Relaxed point defects in Tb2Pt6Ga (C2/m)

Each is one defect in a periodic cell, named by the atoms that it adds and removes. Nearby atoms may have rearranged, and its site needn't be the most stable one. Unless it was free, the lattice is the bulk crystal's, which may come from another functional.

One Tb vacancy (Ga6Pt36Tb11), relaxed in r2SCAN:
53
Lattice="-9.6045 0 0.0111 4.8022 -8.3721 -0.0056 6.6125 0 12.1254" pbc="T T T"
Ga -0.034 -5.639 0
Ga -4.836 -2.733 0.005
Ga -9.525 0 0.022
Tb 3.197 -5.583 0.884
Tb -1.605 -2.789 0.89
Pt 0.823 -7.033 1.873
Pt -3.974 -6.92 1.891
Pt -1.625 -5.581 1.878
Pt -3.991 -4.219 1.885
Pt 0.812 -4.153 1.879
Pt -6.427 -2.791 1.884
Pt 0.829 -1.452 1.885
Pt -3.98 -1.339 1.878
Pt -1.603 0 1.87
Pt -2.32 -7.021 4.181
Pt 2.471 -6.936 4.167
Pt 0.117 -5.591 4.191
Pt 2.486 -4.231 4.172
Pt -2.316 -4.141 4.177
Pt -4.686 -2.781 4.196
Pt -2.331 -1.437 4.173
Pt 2.483 -1.351 4.175
Pt 0.128 0 4.178
Tb 4.91 -5.584 5.204
Tb 0.108 -2.788 5.21
Tb -4.703 0 5.23
Ga -1.512 0 6.046
Ga -1.5 -5.577 6.072
Ga 3.302 -2.795 6.066
Tb 1.705 -5.578 6.898
Tb -3.097 -2.794 6.904
Tb 1.711 0 6.909
Pt 4.135 -6.925 7.899
Pt 6.497 -5.573 7.94
Pt 1.695 -2.799 7.946
Pt -0.667 -1.447 7.905
Pt -3.118 0 7.948
Pt -0.673 -7.019 7.961
Pt 4.137 -4.226 7.958
Pt -0.665 -4.146 7.963
Pt 4.129 -1.354 7.955
Pt 5.793 -7.026 10.174
Pt 0.991 -1.346 10.18
Pt -1.4 0 10.177
Pt 0.961 -6.947 10.284
Pt 8.233 -5.557 10.277
Pt 1.007 -4.248 10.278
Pt 5.809 -4.124 10.272
Pt 3.431 -2.815 10.283
Pt 5.764 -1.425 10.278
Tb 3.464 -5.671 11.35
Tb 3.322 0 11.344
Tb -1.338 -2.701 11.355
